Relaxed structures from a DFT study of the intrinsic stacking fault on (111) in a random zinc-blende CdTe0.833Se0.167 alloy

They can include metastable forms and reference structures, such as a clean host or a free molecule. Learned potentials proposed many of the starting structures, and made any amorphous part.

The alloy (Cd72Se12Te60), relaxed in r2SCAN:
144
Lattice="13.7573 -7.9428 0 0 15.8856 0 2.2929 1.3238 22.4796" pbc="T T T"
Cd 11.602 -6.653 0.392
Cd 9.192 -2.627 0.431
Cd 6.753 1.244 0.428
Cd 13.761 5.433 0.419
Cd 4.549 -2.519 0.469
Cd 2.303 1.178 0.455
Cd 11.452 1.34 0.464
Cd 4.602 5.244 0.461
Cd 9.161 5.289 0.469
Cd 6.891 9.286 0.467
Cd 13.772 -2.655 0.61
Cd 2.287 9.285 0.583
Te 11.516 9.295 3.229
Te 9.202 -2.631 3.261
Se 13.787 -2.614 3.283
Te 2.288 1.292 3.309
Te 6.852 1.306 3.267
Te 11.53 1.299 3.283
Te 4.531 5.289 3.295
Te 9.192 5.304 3.29
Te 13.812 5.305 3.264
Se 2.265 9.234 3.268
Te 6.824 9.268 3.291
Te 4.52 13.235 3.307
Cd 2.195 6.687 4.125
Cd 13.784 -5.151 4.155
Cd 6.863 -1.362 4.239
Cd 11.579 -1.39 4.175
Cd 9.194 2.62 4.194
Cd 13.873 2.624 4.169
Cd 6.859 6.6 4.224
Cd 11.518 6.633 4.23
Cd 4.438 10.529 4.174
Cd 9.172 10.581 4.175
Cd 4.573 2.64 4.316
Cd 2.276 14.565 4.446
Te 13.821 -5.302 6.99
Te 11.47 -1.318 7.011
Se 4.556 2.612 7.004
Te 9.138 2.646 7.027
Te 13.794 2.718 7.021
Te 2.295 6.608 6.97
Te 4.529 10.621 7.02
Te 9.182 10.585 7.014
Te 6.792 -1.308 7.067
Te 6.863 6.567 7.052
Te 11.557 6.607 7.065
Se 2.289 14.568 7.133
Cd 2.396 1.27 7.869
Cd 6.76 1.397 7.918
Cd 4.548 5.146 7.899
Cd 6.846 9.263 7.929
Cd 13.765 -2.653 7.978
Cd 9.142 -2.628 7.963
Cd 11.489 1.358 7.956
Cd 9.223 5.307 7.988
Cd 2.267 9.238 8.011
Cd 11.503 9.277 7.975
Cd 4.464 13.274 8.036
Cd 13.875 5.348 8.13
Te 2.312 1.242 10.712
Te 4.558 5.284 10.747
Se 4.519 13.241 10.731
Te 9.129 -2.63 10.796
Te 13.748 -2.633 10.801
Te 6.839 1.31 10.757
Te 11.501 1.386 10.797
Te 9.249 5.318 10.822
Se 13.805 5.277 10.834
Te 11.503 9.193 10.81
Te 2.256 9.342 10.837
Te 6.862 9.299 10.761
Cd 6.709 -1.386 11.639
Cd 4.589 10.725 11.646
Cd 2.3 14.443 11.642
Cd 13.801 -5.313 11.689
Cd 11.441 -1.279 11.742
Cd 4.55 2.634 11.738
Cd 9.143 2.64 11.721
Cd 6.879 6.616 11.684
Cd 9.203 10.577 11.703
Cd 13.743 2.779 11.846
Cd 11.631 6.532 11.816
Cd 2.289 6.661 11.755
Te 13.751 -5.325 14.516
Te 6.827 -1.338 14.485
Se 13.714 2.699 14.547
Se 11.533 6.542 14.516
Te 6.932 6.6 14.515
Te 9.202 10.548 14.528
Te 4.551 10.606 14.48
Te 2.246 14.506 14.476
Te 11.488 -1.245 14.57
Te 4.565 2.634 14.559
Te 9.241 2.695 14.551
Te 2.249 6.665 14.584
Cd 9.34 7.839 15.378
Cd 4.626 7.943 15.436
Cd 13.674 7.878 15.412
Cd 2.183 11.839 15.42
Cd 11.474 -3.932 15.45
Cd 4.526 -0.037 15.51
Cd 9.114 0.019 15.452
Cd 13.753 0.188 15.53
Cd 6.888 3.943 15.494
Cd 2.266 3.979 15.51
Cd 11.578 4.032 15.495
Cd 6.875 11.885 15.455
Se 13.741 0.092 18.229
Se 11.507 3.949 18.188
Te 9.222 7.889 18.22
Te 2.211 11.854 18.248
Te 11.497 -3.906 18.277
Te 4.564 -0.01 18.348
Te 9.19 0.059 18.286
Te 6.915 3.939 18.324
Te 2.262 3.986 18.333
Te 4.559 7.93 18.27
Te 13.754 7.916 18.252
Te 6.877 11.896 18.278
Cd 13.763 -2.431 19.148
Cd 11.563 1.41 19.091
Cd 9.325 5.203 19.127
Cd 9.169 -2.611 19.207
Cd 13.637 5.239 19.159
Cd 4.603 5.284 19.25
Cd 2.198 9.19 19.204
Cd 6.898 9.217 19.204
Cd 11.476 9.297 19.187
Cd 4.528 13.174 19.208
Cd 2.258 1.319 19.334
Cd 6.875 1.299 19.354
Te 11.44 1.36 21.935
Te 9.134 -2.596 22.033
Te 13.803 -2.626 21.988
Se 2.34 1.335 22.017
Se 6.833 1.317 22.036
Te 9.189 5.238 21.965
Te 13.773 5.327 21.986
Te 2.301 9.245 22.045
Te 6.869 9.254 22.04
Te 11.507 9.285 22.011
Te 4.574 13.259 22.039
Te 4.568 5.213 22.08

The alloy (Cd72Se12Te60), relaxed in r2SCAN:
144
Lattice="13.7573 -7.9428 0 0 15.8856 0 -2.2929 1.3238 22.4806" pbc="T T T"
Cd 11.603 -6.657 0.409
Cd 9.196 -2.632 0.422
Cd 2.303 1.185 0.439
Cd 6.751 1.249 0.426
Cd -0.007 13.379 0.431
Cd 4.549 -2.521 0.465
Cd 11.445 1.344 0.47
Cd 4.603 5.245 0.471
Cd 9.159 5.29 0.459
Cd 6.893 9.275 0.458
Cd 0.011 5.292 0.607
Cd 2.279 9.285 0.582
Te 11.514 -6.601 3.248
Te 9.21 -2.634 3.253
Te 2.295 1.312 3.291
Te 6.856 1.321 3.266
Te 11.521 1.305 3.29
Se 0.029 5.334 3.28
Te 4.544 5.291 3.307
Te 9.191 5.304 3.281
Se 2.26 9.228 3.266
Te 6.834 9.249 3.282
Te 0.031 13.249 3.277
Te 4.528 13.233 3.3
Cd 0.028 2.795 4.145
Cd 2.2 6.677 4.127
Cd 4.449 10.515 4.141
Cd 11.579 -1.385 4.175
Cd 6.876 -1.349 4.212
Cd 9.192 2.636 4.212
Cd 0.115 10.561 4.177
Cd 9.165 10.581 4.175
Cd 4.577 2.643 4.334
Cd 6.875 6.592 4.253
Cd 11.492 6.625 4.276
Cd 2.269 -1.306 4.392
Te 6.807 -1.281 7.037
Te 11.472 -1.314 7.012
Te 0.064 2.645 6.98
Se 4.562 2.609 7.023
Te 2.305 6.579 6.971
Te 0.034 10.641 7.026
Te 4.556 10.603 6.983
Te 9.155 10.591 7.013
Se 2.285 -1.293 7.074
Te 9.13 2.681 7.05
Te 6.891 6.552 7.086
Te 11.491 6.591 7.115
Cd 11.494 -6.59 7.938
Cd 9.134 -2.62 7.949
Cd 2.39 1.276 7.877
Cd 6.772 1.404 7.947
Cd 4.572 5.143 7.92
Cd 4.464 13.279 7.919
Cd 11.458 1.359 7.962
Cd 0.004 5.288 7.989
Cd 2.297 9.224 7.965
Cd 6.845 9.243 7.968
Cd 0.125 13.306 8.039
Cd 9.189 5.285 8.18
Te 2.29 1.282 10.725
Se -0.018 13.249 10.733
Te 9.157 -2.623 10.782
Te 6.894 1.394 10.788
Te 11.432 1.423 10.805
Te -0.019 5.309 10.814
Te 4.645 5.282 10.769
Te 6.905 9.185 10.806
Te 11.47 9.203 10.766
Te 2.282 9.279 10.784
Te 4.529 13.246 10.762
Se 9.204 5.273 10.871
Cd 11.488 6.491 11.614
Cd 0.011 10.729 11.64
Cd 9.187 -5.295 11.699
Cd 6.838 -1.28 11.71
Cd 11.442 -1.25 11.75
Cd 0 2.623 11.706
Cd 2.326 6.604 11.718
Cd 4.616 10.58 11.704
Cd 2.151 14.498 11.684
Cd 4.55 2.634 11.753
Cd 9.151 2.764 11.844
Cd 7.008 6.519 11.806
Te 6.898 -1.244 14.546
Te -0.008 2.628 14.538
Se 9.126 2.691 14.545
Se 6.937 6.541 14.508
Te 2.359 6.6 14.541
Te 11.422 6.556 14.459
Te -0.036 10.605 14.476
Te 4.615 10.555 14.53
Te 9.156 10.566 14.523
Te 2.245 14.549 14.516
Te 11.415 -1.274 14.58
Te 4.652 2.697 14.572
Cd 11.351 3.894 15.415
Cd 0.038 7.943 15.429
Cd 4.762 7.85 15.391
Cd 9.09 7.872 15.389
Cd 11.448 -3.968 15.489
Cd 6.884 -3.92 15.454
Cd 4.54 0.018 15.464
Cd 9.159 0.181 15.532
Cd 2.296 3.94 15.51
Cd 6.996 4.034 15.495
Cd 2.285 11.878 15.465
Cd -0.069 15.852 15.512
Se 9.155 0.088 18.23
Se 6.926 3.95 18.188
Te 11.385 3.911 18.244
Te 4.642 7.895 18.23
Te 9.175 7.915 18.235
Te 11.442 -3.959 18.318
Te 6.914 -3.902 18.28
Te 4.611 0.057 18.295
Te 2.331 3.94 18.335
Te -0.027 7.933 18.264
Te 2.29 11.895 18.287
Te -0.022 15.876 18.349
Cd 9.188 -2.437 19.146
Cd 6.982 1.412 19.096
Cd 4.744 5.205 19.124
Cd 4.585 -2.615 19.213
Cd 11.369 1.248 19.202
Cd 9.056 5.242 19.156
Cd 0.017 5.289 19.249
Cd 2.311 9.215 19.208
Cd 6.904 9.298 19.181
Cd -0.06 13.176 19.213
Cd 11.429 9.265 19.333
Cd 2.293 1.296 19.354
Te 6.852 1.359 21.938
Se 11.509 -6.607 22.018
Te 4.548 -2.602 22.037
Te 9.22 -2.634 21.988
Se 2.248 1.316 22.036
Te 11.463 1.306 22.044
Te 4.599 5.241 21.962
Te 9.186 5.327 21.983
Te 2.276 9.253 22.044
Te 6.928 9.285 22.005
Te -0.021 13.262 22.045
Te -0.019 5.223 22.079

The alloy (Cd72Se12Te60), relaxed in r2SCAN:
144
Lattice="13.7573 -7.9428 0 0 15.8856 0 0 -2.6476 22.4802" pbc="T T T"
Cd 11.605 -6.651 0.386
Cd 9.2 -2.628 0.43
Cd 2.302 1.185 0.431
Cd 6.751 1.247 0.426
Cd -0.001 13.363 0.438
Cd 4.557 -2.528 0.464
Cd 11.448 1.341 0.457
Cd 4.594 5.245 0.477
Cd 9.156 5.278 0.467
Cd 6.894 9.283 0.46
Cd 0.011 5.293 0.623
Cd 2.28 9.285 0.586
Te 11.514 -6.575 3.223
Te 4.541 -2.663 3.299
Te 9.218 -2.625 3.26
Te 2.291 1.325 3.282
Te 6.86 1.319 3.267
Te 11.531 1.298 3.275
Se 0.027 5.342 3.298
Te 4.525 5.292 3.313
Te 9.182 5.285 3.288
Se 2.254 9.228 3.272
Te 6.826 9.268 3.284
Te 0.041 13.221 3.283
Cd 9.165 -5.297 4.175
Cd 11.58 -1.374 4.201
Cd 6.88 -1.349 4.221
Cd 9.21 2.606 4.22
Cd 0.026 2.802 4.157
Cd 6.862 6.604 4.221
Cd 11.496 6.645 4.2
Cd 2.193 6.69 4.159
Cd 0.109 10.533 4.219
Cd 4.431 10.51 4.169
Cd 4.58 2.638 4.329
Cd 2.284 -1.298 4.353
Te 9.157 -5.28 7.014
Se 2.31 -1.272 7.03
Te 6.815 -1.288 7.045
Te 11.47 -1.295 7.043
Se 4.571 2.601 7.018
Te 0.067 2.659 6.993
Te 2.288 6.61 7.007
Te 6.871 6.572 7.049
Te 11.515 6.635 7.028
Te 4.512 10.592 7.014
Te 9.176 2.616 7.058
Te 0.014 10.59 7.075
Cd 11.491 -6.579 7.947
Cd 4.462 -2.602 7.905
Cd 2.391 1.281 7.881
Cd 4.559 5.142 7.882
Cd 0.138 13.31 7.905
Cd 9.146 -2.614 7.979
Cd 13.748 -2.647 8.014
Cd 6.781 1.4 7.951
Cd 9.216 5.283 7.982
Cd 6.84 9.264 7.952
Cd 2.282 9.23 8.103
Cd 11.467 1.327 8.151
Te 4.545 -2.679 10.747
Te 2.292 1.325 10.732
Te 4.567 5.293 10.723
Te 0.025 13.172 10.738
Te 11.461 -6.594 10.779
Te 9.197 -2.586 10.814
Te 13.721 -2.562 10.84
Te 6.928 1.355 10.791
Te 9.215 5.217 10.817
Se 2.247 9.252 10.779
Te 6.835 9.275 10.788
Se 11.49 1.301 10.851
Cd 0.001 10.468 11.622
Cd 9.148 -5.26 11.736
Cd 2.275 -1.325 11.733
Cd 6.833 -1.321 11.706
Cd 4.589 2.644 11.729
Cd 0.008 2.692 11.735
Cd 6.897 6.589 11.679
Cd 11.506 6.618 11.688
Cd 2.315 6.724 11.656
Cd 4.433 10.523 11.668
Cd 9.311 2.555 11.817
Cd 11.444 -1.197 11.857
Te 6.945 -1.271 14.54
Te 4.64 2.628 14.546
Se 9.231 2.568 14.516
Te 13.709 2.59 14.464
Te 2.264 6.627 14.487
Te 6.903 6.573 14.511
Te 11.455 6.592 14.516
Te 4.539 10.576 14.506
Te 13.716 -5.254 14.569
Te 9.195 -5.222 14.565
Te 2.276 -1.333 14.556
Se 11.421 -1.276 14.555
Cd 6.83 -3.944 15.449
Cd 13.65 -0.075 15.415
Cd 7.05 3.876 15.388
Cd 11.379 3.905 15.399
Cd 2.324 3.968 15.445
Cd 9.173 7.978 15.445
Cd 13.731 -7.937 15.507
Cd 11.463 -3.792 15.524
Cd 4.597 -0.035 15.507
Cd 9.281 0.058 15.495
Cd 4.586 7.908 15.464
Cd 2.227 11.88 15.505
Se 11.449 -3.879 18.224
Te 13.678 -0.057 18.245
Se 9.213 -0.02 18.188
Te 6.931 3.924 18.229
Te 11.462 3.947 18.242
Te 13.729 -7.931 18.331
Te 6.901 -3.909 18.283
Te 4.622 -0.031 18.333
Te 2.265 3.963 18.276
Te 4.587 7.926 18.285
Te 9.207 8.007 18.273
Te 2.272 11.906 18.345
Cd 11.474 -6.402 19.142
Cd 9.273 -2.559 19.089
Cd 7.032 1.236 19.128
Cd 13.66 -2.72 19.204
Cd 2.308 1.318 19.25
Cd 11.346 1.272 19.152
Cd 4.605 5.248 19.213
Cd 9.189 5.327 19.191
Cd 2.236 9.206 19.21
Cd 6.883 9.306 19.203
Cd 13.722 5.287 19.337
Cd 4.585 -2.675 19.354
Te 9.144 -2.613 21.933
Te 11.516 -6.597 21.983
Se 4.542 -2.66 22.037
Te 6.884 1.269 21.965
Te 11.478 1.355 21.98
Te 0.004 5.273 22.045
Te 4.571 5.282 22.049
Te 9.218 5.307 22.015
Te 2.28 9.287 22.042
Te 6.851 9.316 22.028
Se 0.045 13.237 22.021
Te 2.269 1.251 22.079

The alloy (Cd72Se12Te60), relaxed in r2SCAN:
144
Lattice="13.7573 -7.9428 0 0 15.8856 0 -2.2929 1.3238 22.4803" pbc="T T T"
Cd 11.604 -6.658 0.394
Cd 9.203 -2.635 0.415
Cd 2.308 1.183 0.439
Cd 6.758 1.252 0.423
Cd -0.003 13.376 0.435
Cd 4.557 -2.52 0.465
Cd 11.453 1.346 0.481
Cd 4.6 5.236 0.451
Cd 9.155 5.286 0.462
Cd 6.889 9.282 0.474
Cd 0.014 5.285 0.6
Cd 2.276 9.293 0.597
Te 11.515 -6.601 3.233
Te 9.218 -2.646 3.246
Te 2.304 1.311 3.291
Te 6.859 1.323 3.264
Te 11.53 1.302 3.301
Se 0.035 5.326 3.274
Te 4.524 5.282 3.285
Te 9.168 5.297 3.284
Se 2.248 9.247 3.283
Te 6.816 9.272 3.299
Te 0.038 13.249 3.281
Te 4.541 13.238 3.299
Cd 0.032 2.786 4.134
Cd 2.2 6.691 4.113
Cd 11.584 -1.396 4.164
Cd 6.895 -1.348 4.201
Cd 9.198 2.623 4.214
Cd 6.838 6.603 4.217
Cd 11.482 6.621 4.236
Cd 4.429 10.535 4.172
Cd 0.104 10.574 4.213
Cd 9.171 10.571 4.177
Cd 4.582 2.646 4.335
Cd 2.285 -1.307 4.386
Te 6.832 -1.282 7.02
Te 11.49 -1.342 6.995
Te 0.067 2.63 6.966
Se 4.583 2.615 7.022
Te 9.141 2.66 7.049
Te 2.299 6.604 6.952
Te 6.84 6.564 7.041
Te 4.511 10.635 7.016
Te 9.179 10.57 7.012
Se 2.323 -1.306 7.062
Te 11.487 6.591 7.064
Te 0.024 10.651 7.066
Cd 6.865 -3.962 7.922
Cd 0.109 -0.051 7.884
Cd 4.483 0.071 7.885
Cd 2.411 3.924 7.885
Cd 11.512 -4.003 7.958
Cd 9.18 -0.008 7.957
Cd 6.756 3.882 7.982
Cd 9.148 7.907 7.983
Cd 0.027 7.952 7.957
Cd 4.567 7.967 7.963
Cd 11.434 3.949 8.111
Cd 2.287 12.069 8.055
Te 4.555 -0.011 10.728
Te 2.319 3.949 10.727
Se 2.246 11.95 10.744
Te 0.009 15.801 10.724
Te 11.474 -3.981 10.786
Te 9.212 0.066 10.797
Se 11.469 3.944 10.806
Te 6.927 3.967 10.83
Te 9.155 7.889 10.814
Te 0.004 8.006 10.78
Te 4.586 7.974 10.801
Te 6.829 11.934 10.759
Cd 0.005 10.729 11.601
Cd 4.435 10.681 11.648
Cd 6.897 -1.278 11.701
Cd 11.481 -1.317 11.749
Cd 0.024 2.582 11.685
Cd 11.47 6.485 11.652
Cd 2.282 6.608 11.699
Cd 9.14 10.579 11.696
Cd 2.301 14.454 11.689
Cd 4.608 2.632 11.753
Cd 9.288 2.712 11.835
Cd 6.848 6.614 11.864
Te -0.036 10.601 14.448
Te 6.912 -1.236 14.542
Te -0.007 2.619 14.523
Se 9.156 2.688 14.54
Te 2.34 6.588 14.529
Te 11.412 6.565 14.495
Te 4.576 10.573 14.486
Te 9.133 10.569 14.524
Te 2.278 14.543 14.525
Te 11.423 -1.291 14.581
Te 4.666 2.695 14.574
Se 6.902 6.566 14.555
Cd 6.851 -3.917 15.434
Cd 11.37 3.895 15.426
Cd 0.034 7.944 15.429
Cd 4.714 7.879 15.396
Cd 9.073 7.883 15.409
Cd 11.444 -3.988 15.482
Cd 4.56 0.019 15.481
Cd 9.177 0.18 15.531
Cd 2.297 3.929 15.5
Cd 7.013 4.035 15.477
Cd 2.266 11.877 15.48
Cd -0.051 15.845 15.499
Se 9.158 0.089 18.228
Se 6.933 3.951 18.176
Te 4.625 7.908 18.234
Te 11.438 -3.967 18.309
Te 6.903 -3.905 18.262
Te 4.619 0.062 18.307
Te 2.331 3.94 18.324
Te 11.387 3.911 18.254
Te -0.031 7.937 18.264
Te 9.166 7.92 18.253
Te 2.281 11.895 18.296
Te -0.015 15.878 18.341
Cd 9.181 -2.442 19.128
Cd 6.991 1.419 19.1
Cd 4.747 5.208 19.104
Cd 4.582 -2.615 19.209
Cd 11.368 1.248 19.21
Cd 9.055 5.243 19.16
Cd 0.012 5.287 19.232
Cd 2.299 9.219 19.227
Cd 6.891 9.304 19.189
Cd -0.063 13.184 19.221
Cd 11.433 9.26 19.332
Cd 2.294 1.3 19.354
Te 6.862 1.361 21.943
Te 4.602 5.24 21.944
Te 4.552 -2.602 22.033
Te 9.224 -2.636 21.971
Se -2.244 1.332 22.017
Se 2.254 1.317 22.035
Te 9.187 5.327 21.989
Te 6.92 9.285 22.014
Te 11.469 1.304 22.051
Te -0.021 5.215 22.062
Te 2.272 9.256 22.06
Te -0.015 13.265 22.051

The alloy (Cd72Se12Te60), relaxed in r2SCAN:
144
Lattice="13.7573 -7.9428 0 0 15.8856 0 0 -2.6476 22.4806" pbc="T T T"
Cd 11.601 -6.656 0.404
Cd 9.199 -2.63 0.405
Cd 2.306 1.182 0.448
Cd 6.76 1.253 0.43
Cd 4.596 5.246 0.449
Cd 13.756 5.429 0.432
Cd 4.56 -2.518 0.459
Cd 11.451 1.345 0.478
Cd 9.153 5.284 0.468
Cd 6.886 9.289 0.473
Cd 0.013 5.29 0.596
Cd 2.277 9.291 0.595
Te 11.515 -6.604 3.24
Te 9.218 -2.642 3.236
Te 4.546 -2.641 3.295
Te 2.298 1.309 3.298
Te 6.86 1.321 3.27
Te 11.534 1.296 3.298
Se 0.034 5.322 3.271
Te 4.523 5.287 3.284
Te 9.17 5.289 3.29
Se 2.253 9.243 3.281
Te 6.821 9.271 3.298
Te 0.043 13.238 3.278
Cd 0.028 2.786 4.144
Cd 2.194 6.688 4.116
Cd 9.173 -5.306 4.173
Cd 6.9 -1.35 4.212
Cd 11.585 -1.401 4.162
Cd 9.205 2.613 4.217
Cd 6.842 6.602 4.22
Cd 11.489 6.613 4.23
Cd 4.432 10.541 4.158
Cd 0.108 10.564 4.216
Cd 4.58 2.648 4.325
Cd 2.285 -1.311 4.386
Te 9.188 -5.292 7.009
Te 6.843 -1.282 7.032
Te 11.491 -1.342 6.996
Te 0.056 2.637 6.977
Se 4.575 2.612 7.012
Te 2.277 6.602 6.954
Te 6.841 6.566 7.043
Te 4.513 10.651 7
Se 2.318 -1.306 7.062
Te 9.15 2.644 7.052
Te 11.497 6.589 7.057
Te 0.026 10.64 7.072
Cd 6.867 -3.964 7.935
Cd 0.11 -0.044 7.893
Cd 4.484 0.065 7.872
Cd 2.407 3.921 7.889
Cd 9.162 7.925 7.946
Cd 4.549 7.978 7.918
Cd 11.513 -3.986 7.994
Cd 9.195 -0.019 7.989
Cd 6.757 3.868 7.954
Cd 0.011 7.949 7.993
Cd 11.438 3.948 8.105
Cd 2.285 12.066 8.053
Te 0.013 -0.066 10.735
Te 4.557 -0.029 10.714
Te 2.313 3.945 10.731
Se 2.236 11.945 10.741
Te 6.83 -3.969 10.773
Te 11.475 -3.951 10.827
Te 9.237 0.038 10.834
Te 13.724 0.054 10.822
Te 6.931 3.935 10.795
Se 11.477 3.949 10.798
Te 9.18 7.926 10.775
Te 4.546 7.998 10.75
Cd 11.466 6.491 11.635
Cd 0.005 10.726 11.623
Cd 9.152 -5.294 11.739
Cd 2.299 -1.438 11.683
Cd 6.896 -1.289 11.694
Cd 0.014 2.594 11.722
Cd 4.602 2.613 11.731
Cd 2.276 6.61 11.685
Cd 6.839 6.629 11.68
Cd 4.424 10.687 11.66
Cd 9.305 2.706 11.813
Cd 11.479 -1.325 11.907
Te 2.288 -1.356 14.517
Te 6.96 -1.263 14.532
Se 9.234 2.61 14.518
Te 13.71 2.639 14.473
Te 2.248 6.592 14.514
Te 6.888 6.586 14.513
Te 11.437 6.579 14.475
Te 4.532 10.607 14.504
Te 13.716 -5.275 14.562
Te 9.192 -5.218 14.571
Se 11.43 -1.299 14.593
Te 4.645 2.619 14.551
Cd 13.653 -0.045 15.392
Cd 7.041 3.891 15.397
Cd 11.378 3.924 15.439
Cd 4.564 7.926 15.437
Cd 9.171 7.977 15.434
Cd 13.731 -7.97 15.463
Cd 6.83 -3.934 15.456
Cd 11.472 -3.817 15.547
Cd 4.597 -0.049 15.491
Cd 9.289 0.083 15.472
Cd 2.321 3.933 15.469
Cd 2.23 11.892 15.547
Se 11.454 -3.888 18.24
Se 9.218 -0.014 18.173
Te 13.678 -0.047 18.231
Te 6.924 3.928 18.235
Te 13.729 -7.944 18.295
Te 6.908 -3.907 18.288
Te 4.624 -0.037 18.318
Te 11.458 3.949 18.272
Te 2.261 3.953 18.294
Te 4.58 7.932 18.265
Te 9.207 8.003 18.263
Te 2.275 11.909 18.374
Cd 11.481 -6.419 19.135
Cd 9.279 -2.55 19.087
Cd 7.034 1.233 19.114
Cd 13.66 -2.707 19.202
Cd 2.303 1.297 19.239
Cd 11.346 1.266 19.162
Cd 4.599 5.259 19.209
Cd 9.18 5.332 19.202
Cd 2.234 9.202 19.217
Cd 6.88 9.301 19.191
Cd 13.721 5.296 19.347
Cd 4.595 -2.67 19.362
Te 9.152 -2.606 21.933
Te 11.516 -6.608 21.976
Se 4.548 -2.65 22.041
Te 6.89 1.27 21.953
Te 11.477 1.356 21.989
Te 0.004 5.281 22.046
Te 4.567 5.292 22.047
Te 9.21 5.314 22.025
Te 2.281 9.291 22.047
Te 6.845 9.315 22.018
Se 0.046 13.248 22.029
Te 2.271 1.241 22.068

The alloy (Cd72Se12Te60), relaxed in r2SCAN:
144
Lattice="13.7573 -7.9428 0 0 15.8856 0 2.2929 1.3238 22.4796" pbc="T T T"
Cd 9.197 -2.637 0.417
Cd 2.303 1.178 0.439
Cd 6.759 1.252 0.432
Cd 13.756 5.431 0.431
Cd 11.6 9.228 0.397
Cd 4.553 -2.519 0.459
Cd 11.451 1.343 0.48
Cd 4.597 5.245 0.452
Cd 9.15 5.286 0.47
Cd 6.882 9.291 0.468
Cd 13.772 -2.665 0.602
Cd 2.277 9.291 0.593
Te 9.224 -2.645 3.248
Te 11.517 9.285 3.236
Se 13.796 -2.627 3.275
Te 2.3 1.3 3.291
Te 6.871 1.329 3.272
Te 11.535 1.298 3.3
Te 4.529 5.292 3.287
Te 9.168 5.298 3.291
Te 13.803 5.303 3.277
Se 2.253 9.246 3.279
Te 6.813 9.282 3.294
Te 4.537 13.246 3.295
Cd 13.793 -5.165 4.149
Cd 2.196 6.69 4.11
Cd 11.595 -1.399 4.167
Cd 6.895 -1.349 4.191
Cd 9.214 2.626 4.229
Cd 13.865 2.629 4.206
Cd 6.844 6.617 4.221
Cd 11.489 6.617 4.225
Cd 4.426 10.546 4.172
Cd 9.172 10.571 4.175
Cd 4.577 2.646 4.312
Cd 2.282 14.573 4.407
Te 2.277 6.606 6.948
Te 13.824 -5.324 6.982
Te 6.828 -1.289 7.009
Te 11.508 -1.337 6.998
Se 4.564 2.609 6.997
Te 6.849 6.579 7.044
Te 9.182 10.569 7.011
Te 4.497 10.651 7.016
Te 9.171 2.667 7.064
Te 13.785 2.712 7.062
Te 11.5 6.587 7.054
Se 2.309 14.568 7.085
Cd 9.181 -0.02 7.932
Cd 4.477 0.066 7.867
Cd 2.408 3.932 7.887
Cd 6.745 3.872 7.916
Cd 13.856 7.885 7.924
Cd 4.55 7.972 7.925
Cd 6.864 11.917 7.917
Cd 11.511 -3.998 7.956
Cd 13.786 0.034 7.989
Cd 9.179 7.906 7.985
Cd 11.47 3.966 8.143
Cd 2.27 12.059 8.102
Te 4.547 -0.023 10.708
Te 2.316 3.973 10.731
Te 11.471 -3.968 10.783
Te 9.206 0.037 10.767
Te 13.765 0.11 10.819
Te 6.901 3.939 10.752
Se 11.533 3.981 10.843
Te 9.212 7.88 10.819
Te 13.748 7.852 10.768
Te 4.545 7.981 10.757
Se 2.211 11.93 10.795
Te 6.83 11.91 10.754
Cd 4.429 10.675 11.64
Cd 13.781 -5.348 11.673
Cd 6.883 -1.296 11.676
Cd 11.495 -1.302 11.742
Cd 4.594 2.617 11.731
Cd 9.31 2.726 11.672
Cd 2.268 6.622 11.74
Cd 6.837 6.613 11.687
Cd 9.148 10.573 11.701
Cd 2.304 14.45 11.689
Cd 13.755 2.782 11.8
Cd 11.481 6.486 11.818
Te 13.734 -5.331 14.506
Te 6.859 -1.316 14.518
Te 9.272 2.717 14.515
Se 13.718 2.699 14.516
Se 11.502 6.543 14.521
Te 6.919 6.598 14.52
Te 4.517 10.587 14.479
Te 9.184 10.553 14.529
Te 2.249 14.508 14.521
Te 11.498 -1.248 14.573
Te 4.576 2.627 14.555
Te 2.239 6.645 14.575
Cd 9.318 7.847 15.39
Cd 4.606 7.927 15.442
Cd 13.654 7.875 15.405
Cd 2.169 11.834 15.437
Cd 6.847 11.886 15.433
Cd 11.464 -3.934 15.452
Cd 4.539 -0.034 15.526
Cd 9.146 0.05 15.457
Cd 13.761 0.193 15.522
Cd 6.905 3.936 15.477
Cd 2.262 3.957 15.497
Cd 11.595 4.035 15.498
Se 13.747 0.094 18.223
Se 11.517 3.951 18.189
Te 9.216 7.897 18.229
Te 13.746 7.919 18.25
Te 11.496 -3.907 18.276
Te 9.205 0.071 18.289
Te 6.925 3.936 18.307
Te 2.264 3.978 18.32
Te 4.555 7.929 18.273
Te 2.207 11.853 18.263
Te 6.868 11.898 18.262
Te 4.57 -0.006 18.361
Cd 13.769 -2.433 19.134
Cd 11.577 1.415 19.101
Cd 9.33 5.204 19.116
Cd 9.163 -2.609 19.188
Cd 13.637 5.247 19.17
Cd 4.609 5.277 19.232
Cd 2.198 9.189 19.215
Cd 6.891 9.225 19.207
Cd 11.473 9.299 19.196
Cd 4.527 13.175 19.212
Cd 2.254 1.316 19.334
Cd 6.886 1.304 19.356
Te 11.445 1.359 21.944
Te 9.133 -2.596 22.017
Te 13.806 -2.635 21.975
Se 2.336 1.331 22.018
Se 6.841 1.321 22.037
Te 9.183 5.24 21.953
Te 13.768 5.328 21.996
Te 6.858 9.26 22.044
Te 11.5 9.285 22.02
Te 4.57 13.261 22.043
Te 4.568 5.211 22.063
Te 2.296 9.243 22.056
